Relaxed structures from a DFT study of these cases:
- Pt in place of one Ta atom 0.8 Å below the Si-terminated TaSi2(10-12) surface
- Pt in place of one Ta atom 1.2 Å below the Si-terminated TaSi2(10-12) surface
- Pt in place of one Ta atom 3.3 Å below the Si-terminated TaSi2(10-12) surface
- Pt in place of one Ta atom 4.2 Å below the Si-terminated TaSi2(10-12) surface

They can include metastable forms, forms that only their symmetry keeps from distorting, and reference structures, such as a clean host or a free molecule. Many lattices were held, and may come from another functional. Learned potentials proposed many of the starting structures, and made any amorphous part.

A slab (1 Pt, 52 Si and 23 Ta atoms), relaxed in rev-vdW-DF2 with the first 24 atoms held:
76
Lattice="9.6002 0 0 0 10.607 0 0 0 23.9" pbc="T T F"
Si 1.147 6.573 5.538
Si 5.947 6.573 5.538
Si 3.547 10.157 5.5
Si 8.347 10.157 5.5
Si 2.4 2.47 5.988
Si 7.2 2.47 5.988
Si 3.654 5.536 6.361
Si 8.454 5.536 6.361
Ta 1.2 9.047 6.38
Ta 6 9.047 6.38
Ta 0 1.433 6.81
Ta 4.8 1.433 6.81
Ta 1.2 4.425 7.24
Ta 6 4.425 7.24
Si 3.654 7.937 7.259
Si 8.454 7.937 7.259
Si 2.4 0.395 7.632
Si 7.2 0.395 7.632
Si 3.547 3.315 8.12
Si 8.347 3.315 8.12
Si 1.147 6.899 8.082
Si 5.947 6.899 8.082
Si 0 9.819 8.569
Si 4.8 9.819 8.569
Si 1.255 2.26 8.932
Si 6.053 2.261 8.928
Ta 3.595 5.782 8.975
Ta 8.397 5.784 8.993
Ta 2.393 8.772 9.419
Ta 7.187 8.772 9.41
Ta 3.592 1.158 9.831
Ta 8.393 1.158 9.826
Si 1.252 4.665 9.818
Si 6.042 4.661 9.823
Si 4.79 7.756 10.211
Si 9.595 7.754 10.208
Si 5.922 0.047 10.72
Si 1.136 0.056 10.725
Si 3.546 3.646 10.685
Si 8.357 3.642 10.694
Si 2.388 6.578 11.138
Si 7.174 6.566 11.165
Ta 5.995 2.523 11.545
Si 8.444 9.647 11.543
Ta 1.191 2.539 11.565
Si 3.643 9.636 11.571
Ta 0.016 5.59 11.915
Ta 4.805 5.551 11.967
Si 3.639 1.434 12.434
Si 8.447 1.413 12.422
Ta 1.161 8.512 12.424
Ta 5.976 8.504 12.417
Si 7.156 4.493 12.749
Si 2.369 4.518 12.781
Si 8.337 7.465 13.233
Si 5.944 0.352 13.338
Si 3.514 7.41 13.28
Si 1.165 0.351 13.373
Si 9.582 3.237 13.822
Si 4.794 3.271 13.795
Ta 8.352 9.871 14.116
Si 1.253 6.446 14.248
Ta 3.56 9.857 14.164
Si 5.915 6.43 14.266
Ta 2.367 2.349 14.495
Ta 7.184 2.278 14.513
Pt 8.417 5.291 14.665
Ta 3.594 5.244 14.917
Si 1.106 8.898 15.1
Si 6.025 8.876 15.088
Si 4.859 1.229 15.358
Si 0.029 1.271 15.37
Si 6.006 4.286 15.703
Si 1.182 4.393 15.71
Si 3.859 7.69 15.702
Si 8.62 7.608 15.796

A slab (1 Pt, 52 Si and 23 Ta atoms), relaxed in rev-vdW-DF2 with the first 24 atoms held:
76
Lattice="9.6002 0 0 0 10.607 0 0 0 23.9" pbc="T T F"
Si 1.147 6.573 5.538
Si 5.947 6.573 5.538
Si 3.547 10.157 5.5
Si 8.347 10.157 5.5
Si 2.4 2.47 5.988
Si 7.2 2.47 5.988
Si 3.654 5.536 6.361
Si 8.454 5.536 6.361
Ta 1.2 9.047 6.38
Ta 6 9.047 6.38
Ta 0 1.433 6.81
Ta 4.8 1.433 6.81
Ta 1.2 4.425 7.24
Ta 6 4.425 7.24
Si 3.654 7.937 7.259
Si 8.454 7.937 7.259
Si 2.4 0.395 7.632
Si 7.2 0.395 7.632
Si 3.547 3.315 8.12
Si 8.347 3.315 8.12
Si 1.147 6.899 8.082
Si 5.947 6.899 8.082
Si 0 9.819 8.569
Si 4.8 9.819 8.569
Si 1.252 2.259 8.933
Si 6.056 2.263 8.926
Ta 3.596 5.786 8.981
Ta 8.391 5.787 8.998
Ta 2.395 8.769 9.418
Ta 7.187 8.769 9.415
Ta 3.595 1.154 9.836
Ta 8.394 1.161 9.825
Si 1.248 4.665 9.811
Si 6.039 4.657 9.819
Si 4.804 7.762 10.238
Si 9.595 7.76 10.193
Si 5.93 0.042 10.704
Si 1.138 0.055 10.727
Si 3.528 3.643 10.681
Si 8.343 3.644 10.691
Si 2.386 6.571 11.143
Si 7.156 6.576 11.169
Ta 5.987 2.534 11.545
Si 8.438 9.656 11.542
Ta 1.18 2.537 11.565
Si 3.645 9.631 11.566
Ta 0.011 5.577 11.904
Ta 4.802 5.539 11.961
Si 3.612 1.429 12.438
Si 8.443 1.408 12.425
Ta 1.167 8.503 12.398
Ta 5.98 8.519 12.501
Si 2.35 4.529 12.786
Si 7.162 4.499 12.786
Si 8.408 7.501 13.116
Si 5.901 0.435 13.219
Si 3.528 7.408 13.269
Si 1.149 0.337 13.4
Si 4.754 3.298 13.726
Si 9.572 3.2 13.812
Ta 8.358 9.88 14.134
Ta 3.54 9.85 14.16
Si 5.813 6.286 14.273
Si 1.206 6.461 14.306
Ta 7.16 2.248 14.531
Ta 2.354 2.349 14.513
Pt 8.526 5.247 14.656
Ta 3.546 5.214 14.946
Si 1.07 8.823 15.068
Si 5.931 9.512 15.183
Si 0.018 1.303 15.394
Si 4.771 1.297 15.352
Si 7.521 7.527 15.387
Si 1.124 4.398 15.725
Si 3.47 7.699 15.695
Si 5.795 4.06 15.786

A slab (1 Pt, 52 Si and 23 Ta atoms), relaxed in rev-vdW-DF2 with the first 24 atoms held:
76
Lattice="9.6002 0 0 0 10.607 0 0 0 23.9" pbc="T T F"
Si 1.147 6.573 5.538
Si 5.947 6.573 5.538
Si 3.547 10.157 5.5
Si 8.347 10.157 5.5
Si 2.4 2.47 5.988
Si 7.2 2.47 5.988
Si 3.654 5.536 6.361
Si 8.454 5.536 6.361
Ta 1.2 9.047 6.38
Ta 6 9.047 6.38
Ta 0 1.433 6.81
Ta 4.8 1.433 6.81
Ta 1.2 4.425 7.24
Ta 6 4.425 7.24
Si 3.654 7.937 7.259
Si 8.454 7.937 7.259
Si 2.4 0.395 7.632
Si 7.2 0.395 7.632
Si 3.547 3.315 8.12
Si 8.347 3.315 8.12
Si 1.147 6.899 8.082
Si 5.947 6.899 8.082
Si 0 9.819 8.569
Si 4.8 9.819 8.569
Si 1.252 2.264 8.938
Si 6.05 2.264 8.911
Ta 3.584 5.791 8.981
Ta 8.391 5.785 8.973
Ta 2.391 8.769 9.413
Ta 7.194 8.769 9.418
Ta 3.605 1.168 9.834
Ta 8.385 1.152 9.849
Si 1.237 4.677 9.825
Si 6.033 4.677 9.813
Si -0.001 7.743 10.225
Si 4.796 7.755 10.216
Si 1.135 0.055 10.704
Si 5.948 0.052 10.717
Si 8.341 3.634 10.702
Si 3.526 3.656 10.684
Si 2.373 6.569 11.154
Si 7.191 6.569 11.151
Ta 5.955 2.55 11.472
Ta 1.171 2.548 11.578
Si 3.665 9.63 11.563
Si 8.453 9.604 11.576
Ta 0.007 5.54 11.977
Ta 4.806 5.55 11.962
Si 3.67 1.436 12.431
Ta 1.201 8.522 12.414
Ta 5.989 8.507 12.405
Si 8.503 1.381 12.462
Si 2.381 4.511 12.813
Si 7.189 4.548 12.755
Si 5.96 0.34 13.303
Si 1.194 0.379 13.261
Si 3.539 7.425 13.273
Si 8.345 7.407 13.316
Si 4.79 3.322 13.728
Si 0.006 3.244 13.85
Pt 7.073 2.337 14.24
Ta 3.596 9.9 14.157
Ta 8.437 9.881 14.175
Si 1.21 6.404 14.299
Si 6.01 6.417 14.265
Ta 2.433 2.293 14.514
Ta 3.654 5.244 14.92
Ta 8.421 5.243 14.929
Si 6.048 8.947 15.048
Si 1.232 8.939 15.07
Si 4.891 1.328 15.344
Si 0.467 0.874 15.504
Si 1.206 4.348 15.748
Si 8.856 7.64 15.717
Si 3.903 7.69 15.673
Si 6.055 4.416 15.762

A slab (1 Pt, 52 Si and 23 Ta atoms), relaxed in rev-vdW-DF2 with the first 24 atoms held:
76
Lattice="9.6002 0 0 0 10.607 0 0 0 23.9" pbc="T T F"
Si 1.147 6.573 5.538
Si 5.947 6.573 5.538
Si 3.547 10.157 5.5
Si 8.347 10.157 5.5
Si 2.4 2.47 5.988
Si 7.2 2.47 5.988
Si 3.654 5.536 6.361
Si 8.454 5.536 6.361
Ta 1.2 9.047 6.38
Ta 6 9.047 6.38
Ta 0 1.433 6.81
Ta 4.8 1.433 6.81
Ta 1.2 4.425 7.24
Ta 6 4.425 7.24
Si 3.654 7.937 7.259
Si 8.454 7.937 7.259
Si 2.4 0.395 7.632
Si 7.2 0.395 7.632
Si 3.547 3.315 8.12
Si 8.347 3.315 8.12
Si 1.147 6.899 8.082
Si 5.947 6.899 8.082
Si 0 9.819 8.569
Si 4.8 9.819 8.569
Si 1.253 2.265 8.937
Si 6.055 2.26 8.896
Ta 3.579 5.792 8.977
Ta 8.385 5.788 8.975
Ta 2.391 8.77 9.412
Ta 7.191 8.771 9.418
Ta 3.612 1.172 9.844
Ta 8.388 1.154 9.836
Si 1.233 4.684 9.823
Si 6.037 4.676 9.815
Si 9.594 7.746 10.225
Si 4.796 7.755 10.219
Si 5.947 0.041 10.738
Si 1.134 0.055 10.706
Si 8.339 3.638 10.701
Si 3.523 3.663 10.671
Si 2.37 6.574 11.149
Si 7.186 6.575 11.162
Ta 5.97 2.536 11.443
Ta 1.177 2.549 11.58
Si 3.659 9.612 11.572
Si 8.447 9.611 11.574
Ta 9.59 5.549 11.99
Ta 4.803 5.556 11.974
Si 8.498 1.378 12.435
Ta 1.195 8.517 12.417
Ta 5.981 8.509 12.427
Si 3.681 1.411 12.453
Si 2.365 4.521 12.795
Si 7.179 4.531 12.773
Si 1.182 0.386 13.274
Si 3.547 7.435 13.276
Si 8.347 7.435 13.316
Si 5.961 0.375 13.393
Si 4.736 3.362 13.542
Si 9.59 3.246 13.859
Pt 7.144 2.418 14.188
Ta 3.578 9.915 14.165
Ta 8.427 9.897 14.172
Si 1.211 6.418 14.313
Si 6.027 6.359 14.3
Ta 2.418 2.327 14.494
Ta 3.627 5.243 14.908
Ta 8.46 5.285 14.881
Si 6.07 8.892 15.063
Si 1.22 8.972 15.077
Si 0.413 0.955 15.495
Si 4.664 1.129 15.566
Si 3.935 7.694 15.684
Si 8.87 7.652 15.723
Si 1.183 4.366 15.753
Si 5.363 3.389 15.859

A slab (1 Pt, 52 Si and 23 Ta atoms), relaxed in rev-vdW-DF2 with the first 24 atoms held:
76
Lattice="9.6002 0 0 0 10.607 0 0 0 23.9" pbc="T T F"
Si 1.147 6.573 5.538
Si 5.947 6.573 5.538
Si 3.547 10.157 5.5
Si 8.347 10.157 5.5
Si 2.4 2.47 5.988
Si 7.2 2.47 5.988
Si 3.654 5.536 6.361
Si 8.454 5.536 6.361
Ta 1.2 9.047 6.38
Ta 6 9.047 6.38
Ta 0 1.433 6.81
Ta 4.8 1.433 6.81
Ta 1.2 4.425 7.24
Ta 6 4.425 7.24
Si 3.654 7.937 7.259
Si 8.454 7.937 7.259
Si 2.4 0.395 7.632
Si 7.2 0.395 7.632
Si 3.547 3.315 8.12
Si 8.347 3.315 8.12
Si 1.147 6.899 8.082
Si 5.947 6.899 8.082
Si 0 9.819 8.569
Si 4.8 9.819 8.569
Si 1.256 2.262 8.935
Si 6.052 2.269 8.932
Ta 3.584 5.775 8.974
Ta 8.373 5.787 8.988
Ta 2.396 8.76 9.429
Ta 7.183 8.789 9.375
Ta 3.597 1.157 9.839
Ta 8.395 1.16 9.832
Si 1.232 4.665 9.83
Si 6.027 4.655 9.827
Si 4.794 7.743 10.156
Si 9.568 7.756 10.218
Si 1.135 0.067 10.718
Si 5.957 0.096 10.668
Si 8.34 3.649 10.69
Si 3.534 3.651 10.697
Si 7.136 6.548 11.166
Si 2.385 6.556 11.155
Si 3.585 9.659 11.548
Si 8.502 9.674 11.534
Ta 1.194 2.542 11.553
Ta 6.003 2.522 11.575
Ta 4.787 5.523 11.998
Ta 9.558 5.584 11.966
Pt 5.949 8.581 12.196
Si 3.67 1.422 12.446
Si 8.46 1.449 12.434
Ta 1.172 8.511 12.405
Si 2.355 4.496 12.805
Si 7.179 4.513 12.796
Si 1.178 0.353 13.337
Si 3.408 7.346 13.328
Si 8.357 7.407 13.33
Si 5.945 0.338 13.44
Si 4.794 3.282 13.801
Si 9.599 3.26 13.827
Ta 3.589 9.849 14.123
Ta 8.384 9.861 14.133
Si 1.167 6.437 14.317
Si 5.966 6.314 14.418
Ta 2.398 2.283 14.507
Ta 7.189 2.305 14.507
Si 6.045 8.777 14.798
Ta 3.59 5.236 14.939
Ta 8.387 5.241 14.92
Si 1.191 8.905 15.076
Si 0.053 1.217 15.341
Si 4.819 1.361 15.381
Si 1.168 4.351 15.705
Si 3.93 7.705 15.679
Si 8.761 7.681 15.741
Si 5.947 4.272 15.775

A slab (1 Pt, 52 Si and 23 Ta atoms), relaxed in rev-vdW-DF2 with the first 24 atoms held:
76
Lattice="9.6002 0 0 0 10.607 0 0 0 23.9" pbc="T T F"
Si 1.147 6.573 5.538
Si 5.947 6.573 5.538
Si 3.547 10.157 5.5
Si 8.347 10.157 5.5
Si 2.4 2.47 5.988
Si 7.2 2.47 5.988
Si 3.654 5.536 6.361
Si 8.454 5.536 6.361
Ta 1.2 9.047 6.38
Ta 6 9.047 6.38
Ta 0 1.433 6.81
Ta 4.8 1.433 6.81
Ta 1.2 4.425 7.24
Ta 6 4.425 7.24
Si 3.654 7.937 7.259
Si 8.454 7.937 7.259
Si 2.4 0.395 7.632
Si 7.2 0.395 7.632
Si 3.547 3.315 8.12
Si 8.347 3.315 8.12
Si 1.147 6.899 8.082
Si 5.947 6.899 8.082
Si 0 9.819 8.569
Si 4.8 9.819 8.569
Si 1.252 2.259 8.928
Si 6.089 2.259 8.893
Ta 3.583 5.793 8.977
Ta 8.387 5.779 8.983
Ta 2.389 8.777 9.413
Ta 7.186 8.777 9.405
Ta 3.591 1.169 9.845
Ta 8.404 1.17 9.825
Si 1.24 4.679 9.822
Si 6.026 4.757 9.798
Si 4.79 7.763 10.206
Si 9.587 7.762 10.205
Si 1.146 0.066 10.715
Si 5.93 0.075 10.728
Si 8.398 3.642 10.666
Si 3.485 3.696 10.662
Si 2.369 6.585 11.15
Si 7.188 6.584 11.144
Pt 5.961 2.619 11.502
Ta 1.211 2.549 11.558
Si 3.652 9.633 11.55
Si 8.435 9.643 11.553
Ta 9.58 5.544 11.972
Ta 4.806 5.599 11.954
Si 3.609 1.414 12.419
Ta 1.171 8.519 12.397
Ta 5.976 8.54 12.385
Si 8.566 1.388 12.475
Si 2.395 4.531 12.782
Si 7.16 4.547 12.773
Si 3.511 7.415 13.274
Si 8.323 7.414 13.272
Si 1.186 0.352 13.367
Si 6.008 0.238 13.546
Si 0.012 3.3 13.793
Si 4.828 3.295 13.809
Ta 3.588 9.878 14.113
Ta 8.414 9.859 14.142
Si 1.193 6.442 14.295
Si 5.997 6.433 14.281
Ta 2.427 2.339 14.466
Ta 7.206 2.312 14.482
Ta 8.404 5.25 14.914
Ta 3.618 5.264 14.908
Si 1.225 8.888 15.048
Si 6.052 8.821 15.077
Si 4.827 1.351 15.342
Si 0.055 1.318 15.35
Si 1.198 4.369 15.704
Si 5.985 4.356 15.696
Si 3.891 7.702 15.677
Si 8.709 7.672 15.675
